Relaxed structures: amorphous Si51Y19B18Al12 oxynitride with 18% N

A learned potential made each cell by melting and quenching, and DFT then relaxed it at 0 K.

A cell of the glass, with its volume free (Al5B7N11O50Si19Y7), relaxed in r2SCAN+rVV10:
99
Lattice="10.8453 0 0 0 10.8453 0 0 0 10.8453" pbc="T T T"
B 3.266 9.479 0.083
N 3.226 8.071 0.181
O 2.313 10.398 0.358
Si 2.254 1.185 0.522
Y 7.873 3.95 0.451
O 8.879 6.005 0.532
O 3.71 1.837 0.629
Al 0.094 2.5 0.585
B 8.204 7.213 0.563
O 5.616 6.897 0.83
O 0.417 4.152 1.071
O 4.717 4.746 1.221
O 2 5.982 1.194
Si 2.494 7.506 1.609
O 5.937 1.11 1.667
N 1.098 1.466 1.724
O 8.188 8.019 1.675
B 5.377 5.966 1.782
O 1.087 8.281 1.923
Si 1.408 4.795 2.213
B 7.026 1.476 2.37
N 7.217 2.877 2.629
Y 4.477 2.79 2.725
O 7.754 0.43 2.946
O 3.376 7.481 2.919
O 2.504 3.956 2.98
N 5.716 6.041 3.146
O 0.369 5.584 3.191
Si 8.755 7.735 3.181
Si 1.593 1.017 3.289
O 9.628 3.851 3.429
B 9.911 5.195 3.376
Si 0.682 8.835 3.407
N 8.856 6.099 3.481
O 9.9 8.817 3.482
O 3.134 1.353 3.59
O 1.205 10.324 3.615
Si 8.214 3.204 3.984
Al 4.75 7.42 3.952
O 5.401 9.107 3.983
B 8.199 0.575 4.215
Al 7.163 5.81 4.173
O 7.611 7.9 4.411
O 0.815 1.856 4.484
O 1.264 7.902 4.555
N 8.859 1.745 4.699
O 4.598 3.511 4.914
Si 6.697 9.184 4.881
N 7.356 4.223 5.11
O 7.783 10.42 5.092
Si 10.363 1.929 5.49
Y 2.374 3.458 5.483
O 2.091 5.522 5.592
O 5.018 7.023 5.71
Si 5.947 3.444 5.824
Si 1.391 6.914 5.825
O 6.291 1.903 6.084
O 10.66 3.372 6.111
O 10.459 0.647 6.491
O 10.747 6.816 6.502
O 6.339 9.084 6.487
O 2.326 7.835 6.861
Si 5.628 7.678 7.054
Y 7.229 0.477 7.241
O 5.65 4.216 7.268
O 0.377 9.539 7.44
O 2.402 2.843 7.611
B 10.629 10.82 7.645
Y 9.59 4.353 7.688
N 6.863 6.652 7.716
Al 10.279 7.882 7.804
O 8.696 8.709 7.944
O 8.721 2.255 7.951
Si 1.75 8.763 8.027
O 5.244 0.193 8.218
Si 6.355 5.146 8.363
O 2.772 9.936 8.409
N 4.846 8.174 8.498
O 9.445 6.522 8.743
Si 8.049 7.419 8.699
Si 4.382 9.785 8.671
O 10.199 0.338 8.877
Si 1.849 3.351 9.019
N 0.497 4.352 9.03
O 0.872 7.822 9.042
O 7.65 4.586 9.122
Si 9.007 1.454 9.354
O 7.613 0.595 9.499
O 5.125 5.56 9.509
O 3.099 4.038 9.924
O 1.438 2.043 10.131
Al 4.778 7.337 10.198
O 7.618 7.72 10.237
O 5.791 3.218 10.346
O 4.462 9.981 10.343
Y 5.642 1.037 10.426
Y 0.224 5.981 10.383
Si 4.572 4.268 10.481
N 9.294 2.372 10.73

A cell of the glass, with its volume free (Al4B7N11O52Si20Y8), relaxed in r2SCAN+rVV10:
102
Lattice="10.7752 0 0 0 10.7752 0 0 0 10.7752" pbc="T T T"
Si 7.886 1.281 0.379
Si 6.467 3.947 0.355
Y 1.084 2.464 0.643
O 7.747 4.895 0.611
Si 4.268 8.499 0.643
O 3.388 7.111 0.709
O 9.559 9.254 0.766
O 3.169 9.745 0.828
O 3.087 3.66 0.869
O 6.813 0.383 1.151
Al 1.723 6.805 1.314
O 9.064 1.672 1.453
O 5.67 3.406 1.647
O 1.068 8.535 1.701
O 10.385 3.726 1.947
N 5.297 8.666 1.921
Si 4.103 3.366 2.147
Si 10.177 8.688 2.125
Si 2.218 9.682 2.109
O 9.83 7.169 2.346
Al 6.468 10.036 2.403
O 1.469 0.285 2.47
Y 8.758 5.399 2.47
Si 9.678 2.514 2.753
O 1.69 6.027 2.812
O 3.737 1.988 2.855
O 7.656 8.976 3.162
O 4.082 4.579 3.29
N 10.065 9.87 3.343
Si 4.624 8.806 3.447
O 7.033 6.172 3.5
N 2.931 9.046 3.569
O 8.407 3.157 3.679
Si 0.413 0.315 3.784
O 7.763 0.577 3.905
N 10.637 1.85 3.936
O 5.318 10.248 3.876
Si 8.546 9.868 4.163
Si 1.203 6.157 4.316
B 6.543 7.063 4.306
O 5.123 7.523 4.359
O 10.671 5.277 4.625
Si 7.63 1.996 4.693
O 0.903 7.71 4.747
Si 3.783 4.754 4.848
Y 4.232 1.277 4.857
Si 1.944 8.904 5.002
N 6.135 2.619 5.102
O 2.605 5.82 5.199
N 1.166 10.413 5.222
O 3.292 3.37 5.516
O 7.066 7.512 5.518
O 5.108 5.102 5.84
N 8.634 9.422 5.791
Y 9.7 3.826 5.855
O 8.622 1.823 5.997
B 8.215 8.078 6.117
Si 6.299 3.916 6.171
O 7.699 4.705 6.273
O 2.891 8.602 6.343
B 1.34 0.446 6.413
O 2.28 1.392 6.383
Y 5.032 7.428 6.695
O 4.78 0.406 6.761
Al 2.34 3.053 6.938
O 8.769 7.27 7.053
O 0.733 3.629 7.214
Y 8.878 0.167 7.434
B 5.759 10.646 7.467
O 0.575 0.302 7.606
O 0.828 7.487 7.562
N 6.075 9.287 7.681
O 6.171 3.449 7.784
Si 2.26 8.084 7.852
O 6.751 0.848 8.053
O 9.387 3.699 8.129
Al 10.021 7.573 8.198
O 3.364 6.967 8.257
O 3.274 3.38 8.408
B 10.711 3.53 8.417
O 6.293 6.867 8.485
Si 6.242 2.2 8.847
Y 7.817 5.242 8.769
O 9.703 9.22 8.799
O 2.137 9.39 8.83
B 3.566 2.139 8.981
Si 1.447 0.076 9.096
O 2.59 1.225 9.083
Si 6.261 8.397 9.085
O 4.788 1.834 9.442
N 9.666 6.325 9.468
O 0.492 3.25 9.589
Y 3.408 5.31 9.914
O 8.576 0.34 9.964
O 4.933 8.615 9.982
O 5.511 4.725 10.092
B 0.029 6.04 10.092
O 7.505 8.654 10.094
N 7.176 2.575 10.239
Si 8.867 9.507 10.161
O 0.656 0.427 10.416
N 1.22 5.879 10.641

A cell of the glass, with its volume free (Al5B7N11O50Si19Y7), relaxed in r2SCAN+rVV10:
99
Lattice="10.7979 0 0 0 10.7979 0 0 0 10.7979" pbc="T T T"
O 0.785 4.03 0.016
N 5.527 6.687 0.067
Y 1.284 8.88 0.053
O 2.114 1.817 0.741
O 9.281 9.873 0.756
Si 4.31 7.488 0.885
O 4.899 3.894 1.094
Si 10.011 0.425 1.216
O 5.41 0.089 1.398
O 7.86 7.402 1.441
Al 7.886 9.104 1.392
O 3.402 6.458 1.698
Y 1.326 5.812 1.761
O 3.067 10.362 1.935
N 0.675 10.672 1.853
O 7.222 3.03 2.033
Si 2.088 0.883 2.094
O 9.183 1.395 2.188
O 0.985 8.222 2.183
O 4.836 8.438 2.17
Si 5.834 3.89 2.382
Si 4.551 10.036 2.503
O 8.815 5.312 2.569
O 6.237 5.521 2.687
Si 7.65 6.405 2.671
B 0.804 9.449 2.71
O 7.433 10.023 2.761
Si 8.223 2.292 3.098
B 9.67 4.544 3.349
O 2.375 1.694 3.411
N 0.187 4.943 3.43
O 5.199 3.348 3.717
O 9.126 3.368 3.884
Y 4.285 6.403 3.923
N 2.624 5.071 3.961
O 7.658 7.32 3.992
O 0.83 9.713 4.041
B 7.578 10.573 3.986
O 7.558 1.236 4.144
O 4.632 10.269 4.095
B 1.302 4.668 4.242
Y 3.4 3.008 4.845
O 2.842 8.239 5.014
O 0.124 7.453 5.197
Si 1.254 8.641 5.168
N 7.742 9.922 5.208
Si 7.298 8.295 5.273
O 1.219 3.782 5.356
Al 4.305 9.23 5.509
O 5.518 5.48 5.611
N 5.652 8.041 5.653
B 0.67 2.875 6.168
O 9.69 5.4 6.239
Si 9.828 7.006 6.321
N 7.56 3.407 6.385
Si 6.051 4.16 6.444
O 8.336 7.621 6.388
Y 7.727 1.049 6.526
O 1.636 1.926 6.543
O 1 9.486 6.53
O 10.184 2.871 6.607
O 4.776 3.233 6.604
Si 9.038 4.034 6.894
Al 5.502 6.773 6.983
O 5.838 0.648 7.305
O 3.912 9.638 7.275
O 3.851 6.614 7.731
O 6.467 5.41 7.755
O 10.53 7.475 7.755
B 2.016 1.715 7.862
Si 4.492 0.23 8.007
O 2.005 5.103 7.982
Si 0.647 8.89 7.985
O 3.276 1.273 8.069
B 3.259 5.424 8.334
O 9.036 1.233 8.393
O 5.655 8.05 8.53
N 9.008 4.442 8.597
Al 3.756 8.237 8.644
O 1.98 8.292 8.672
N 1.045 1.918 8.895
Si 7.609 5.312 8.959
Si 10.464 0.804 9.075
Y 0.313 5.518 9.137
N 0.077 9.99 9.081
O 3.958 4.789 9.304
O 7.814 6.865 9.441
O 4.708 10.556 9.569
Si 6.466 7.681 9.904
Y 8.24 2.589 10.146
O 6.844 4.381 10.068
O 6.905 1.05 10.302
Si 0.996 2.446 10.542
Al 5.164 4.898 10.523
O 3.536 8.36 10.533
N 10.288 1.501 10.707
O 0.661 6.84 10.724
O 6.713 9.188 10.694
Si 5.886 10.712 10.665

A cell of the glass, with its volume free (Al4B6N11O49Si20Y7), relaxed in r2SCAN+rVV10:
97
Lattice="10.7821 0 0 0 10.7821 0 0 0 10.7821" pbc="T T T"
Si 1.928 6.755 0.038
Si 6.379 8.396 0.346
Si 4.951 0.157 0.448
O 8.112 4.132 0.696
Si 2.159 9.746 0.66
O 2.312 8.113 0.922
Si 7.73 10.779 1.049
O 7.665 9.124 1.054
O 3.507 10.537 1.092
N 3.875 3.798 1.153
O 1.295 5.852 1.279
O 5.143 7.857 1.251
Al 1.071 4.088 1.355
O 0.892 10.352 1.438
O 9.158 0.52 1.609
B 9.058 4.538 1.649
O 6.292 5.868 1.577
N 6.142 0.415 1.747
O 10.221 3.87 1.726
B 5.264 6.747 1.999
Si 10.5 0.082 2.432
B 3.504 3.319 2.369
N 8.584 5.663 2.398
O 2.005 3.167 2.594
B 7.177 5.542 2.628
O 0.214 1.353 3.283
N 4.567 6.641 3.253
Y 1.865 7.015 3.262
O 10.105 9.62 3.38
Si 6.117 10.69 3.426
O 4.253 3.025 3.487
O 2.905 8.805 3.608
O 5.582 9.162 3.592
O 7.709 10.527 3.835
N 6.581 5.278 3.879
Al 9.171 6.509 3.91
Si 1.283 2.363 3.954
B 5.212 5.63 4.108
Si 4.334 8.279 4.082
O 0.054 6.693 4.156
O 8.301 7.947 4.372
Si 8.83 9.457 4.402
N 5.239 0.777 4.617
O 2.507 1.493 4.577
Si 4.056 2.01 4.771
O 0.724 3.498 4.876
O 8.961 5.165 5.095
O 4.612 5.192 5.239
Si 7.416 4.78 5.306
O 2.24 6.199 5.389
O 7.014 3.248 5.573
N 4.346 7.871 5.738
O 9.425 9.866 5.862
B 5.574 0.277 5.966
Y 0.288 5.275 5.987
Si 3.687 6.301 6.1
O 6.934 0.344 6.303
O 4.189 2.562 6.312
Al 7.671 1.964 6.508
O 6.883 5.609 6.586
O 9.383 2.27 6.686
N 4.637 10.558 6.953
Si 4.445 8.849 7.15
O 9.826 6.81 7.423
Si 9.731 9.668 7.442
Y 5.386 4.195 7.54
O 3.951 5.825 7.578
O 0.484 9.144 7.618
Si 10.362 1.771 7.869
O 5.816 8.437 7.925
N 1.234 2.134 8.016
Y 7.615 7.04 8.018
O 3.043 8.583 7.993
Y 3.407 1.467 8.131
O 6.808 2.14 8.052
O 9.811 0.313 8.232
O 8.422 9.08 8.177
N 0.571 4.923 8.3
Y 6.604 10.523 8.504
Si 1.595 8.715 8.708
Si 10.491 6.271 8.821
Si 0.77 3.463 8.998
O 3.849 3.483 9.094
O 9.993 2.752 9.26
O 6.828 4.737 9.267
N 0.942 7.345 9.548
Y 7.837 2.761 9.817
O 9.195 6.067 9.812
O 1.901 9.908 9.83
O 4.786 1.064 9.918
O 6.94 7.244 10.194
O 7.639 0.622 10.341
O 3.16 5.826 10.31
Si 3.341 4.186 10.444
O 5.572 9.599 10.391
O 1.605 3.595 10.477
Al 7.586 5.63 10.603

A cell of the glass, with its volume free (Al5B7N11O50Si19Y7), relaxed in r2SCAN+rVV10:
99
Lattice="10.7172 0 0 0 10.7172 0 0 0 10.7172" pbc="T T T"
Si 4.137 2.537 0.03
O 0.015 6.96 0.075
N 7.813 7.149 0.251
O 0.66 0.868 0.378
O 9.608 9.385 0.399
O 7.658 2.695 0.489
Y 0.918 4.74 0.525
O 2.814 5.954 0.634
O 2.625 2.716 0.682
O 5.226 6.727 0.722
B 8.183 3.859 0.861
Si 4.273 5.349 0.908
Si 0.153 10.166 0.961
Al 9.283 7.778 1.116
O 1.411 9.252 1.233
Si 6.232 0.535 1.293
O 5.045 1.732 1.263
Si 1.34 1.925 1.417
O 0.254 3.045 1.658
O 7.701 0.612 1.979
O 5.449 10.042 2.048
O 7.883 4.346 2.101
Y 2.102 7.521 2.121
O 9.43 6.292 2.253
O 4.5 4.797 2.387
Y 6.22 7.841 2.506
O 1.227 5.447 2.613
O 8.271 8.796 2.567
O 10.26 10.611 2.555
O 1.989 1.073 2.663
B 8.417 5.456 2.915
Si 8.622 10.357 2.916
O 4.059 7.841 3.218
Y 3.984 0.521 3.428
Y 5.959 3.835 3.548
Si 10.714 5.905 3.532
N 7.225 6.046 3.614
O 0.306 7.52 3.637
Al 0.907 0.012 3.883
O 5.898 1.488 3.898
O 9.452 4.867 3.933
N 2.317 9.414 4.07
B 3.539 8.674 4.203
N 8.342 0.144 4.544
O 7.716 2.926 4.747
O 0.65 1.44 4.858
Si 7.169 1.377 4.966
O 10.46 9.736 4.994
O 0.696 5.69 5.241
Si 7.074 6.331 5.281
O 4.693 3.567 5.439
Al 8.846 4.074 5.433
N 4.342 8.918 5.4
B 9.326 10.357 5.516
O 3.556 0.821 5.642
Y 0.915 8.022 5.609
N 5.384 6.139 5.653
O 6.937 7.957 5.709
B 1.729 4.92 5.759
O 1.761 3.582 5.965
Si 0.597 2.429 6.094
O 2.878 5.626 6.072
Si 4.377 4.941 6.235
O 8.033 5.416 6.171
Si 5.345 7.763 6.209
O 9.944 3.199 6.347
Si 3.55 10.106 6.374
O 6.653 1.183 6.469
N 9.292 10.498 6.93
O 2.117 9.463 6.957
Y 4.815 1.969 7.256
O 0.816 1.575 7.487
O 4.815 7.732 7.713
O 4.392 10.382 7.74
O 4.609 4.444 7.801
B 8.301 0.083 7.944
Si 10.368 0.61 8.067
O 0.73 7.727 8.126
O 7.278 9.959 8.364
Si 1.57 9.1 8.507
O 6.563 3.065 8.72
O 9.273 6.397 8.7
N 8.915 1.087 8.824
Al 4.405 8.988 8.84
O 0.511 10.214 8.915
Si 5.668 4.403 9.074
O 0.926 5.21 9.102
N 6.595 5.821 9.246
Si 0.116 6.565 9.17
O 4.175 1.77 9.372
O 2.801 8.833 9.463
Al 7.618 1.977 9.649
B 6.662 9.927 9.569
Si 8.229 5.915 9.834
N 5.827 8.847 9.992
O 6.657 0.414 10.35
Si 6.288 7.235 10.254
N 4.764 4.135 10.514
O 8.889 4.61 10.609

A cell of the glass, with its volume free (Al5B7N11O50Si19Y7), relaxed in r2SCAN+rVV10:
99
Lattice="10.7562 0 0 0 10.7562 0 0 0 10.7562" pbc="T T T"
O 5.602 0.835 0.28
O 6.211 3.184 0.254
Si 9.982 1.144 0.36
O 8.654 0.28 0.619
Al 1.511 9.768 0.856
Si 0.966 6.549 0.953
Si 8.218 9.525 1.064
Si 5.823 2.038 1.343
N 0.582 8.216 1.303
O 10.414 5.524 1.511
O 1.672 2.986 1.641
N 2.453 6.134 1.711
O 4.281 7.779 1.725
O 6.758 9.502 1.683
O 10.529 1.554 1.796
O 8.778 3.691 1.984
O 5.146 4.983 2.062
O 4.529 2.237 2.25
B 0.909 2.153 2.319
B 9.936 4.497 2.255
O 9.212 8.994 2.283
O 1.779 10.641 2.327
B 6.095 5.757 2.353
B 3.252 7.104 2.363
Al 5.859 8.25 2.424
B 10.473 8.398 2.434
O 7.046 2.053 2.476
N 6.965 6.71 2.641
Y 3.207 4.052 2.705
B 8.272 2.603 2.799
O 10.423 4.323 3.543
O 3.148 7.356 3.737
N 1.018 1.955 3.841
N 10.687 7.908 3.796
Si 1.896 0.4 3.873
N 8.917 2.094 3.985
Y 8.726 6.754 4.031
N 5.264 8.661 4.08
Y 5.206 1.467 4.219
O 3.408 0.554 4.331
O 7.043 0.052 4.438
Si 10.44 2.874 4.405
B 4.12 8.046 4.521
O 4.49 3.486 4.555
Si 8.476 0.671 4.909
O 2.31 4.679 4.933
O 1.312 10.024 4.897
O 9.569 10.27 4.891
Si 10.718 9.135 5.002
Al 6.482 9.315 5.225
Y 1.688 6.732 5.475
O 7.764 8.107 5.539
Si 3.448 3.836 5.736
O 10.153 3.443 5.899
O 3.697 7.878 5.856
N 8.483 5.744 6.095
O 0.08 8.173 6.305
O 2.991 2.411 6.448
O 7.419 3.336 6.417
O 8.175 0.947 6.491
O 5.48 1.541 6.63
Si 8.821 4.179 6.6
O 5.664 9.509 6.732
Si 7.509 6.976 6.764
O 4.16 4.712 6.892
O 5.888 6.937 6.953
Si 7.038 1.915 7.117
Si 4.813 8.189 7.1
Si 3.992 1.703 7.519
O 1.38 6.127 7.516
O 0.324 1.343 8.055
O 9.303 3.957 8.147
O 3.573 0.295 8.182
O 8.094 7.472 8.221
Si 4.633 4.391 8.436
Y 10.503 7.709 8.45
O 1.449 9.614 8.386
N 3.882 8.319 8.454
O 9.723 9.736 8.501
O 7.122 1.935 8.717
Al 10.656 2.898 8.692
Si 0.217 10.655 8.702
N 4.363 2.736 8.774
O 6.132 4.777 8.813
O 1.267 3.878 8.942
Si 1.767 5.392 8.934
Si 3.028 9.671 8.87
O 3.453 5.303 9.233
Al 5.692 1.98 9.728
Y 7.907 4.062 9.948
Si 7.629 7.308 9.862
N 1.135 6.507 10.028
O 9.733 2.427 10.175
O 8.508 6.025 10.245
O 6.088 7.316 10.223
Y 3.977 7.189 10.369
O 0.413 0.139 10.453
O 8.409 8.569 10.539
O 2.867 9.526 10.509
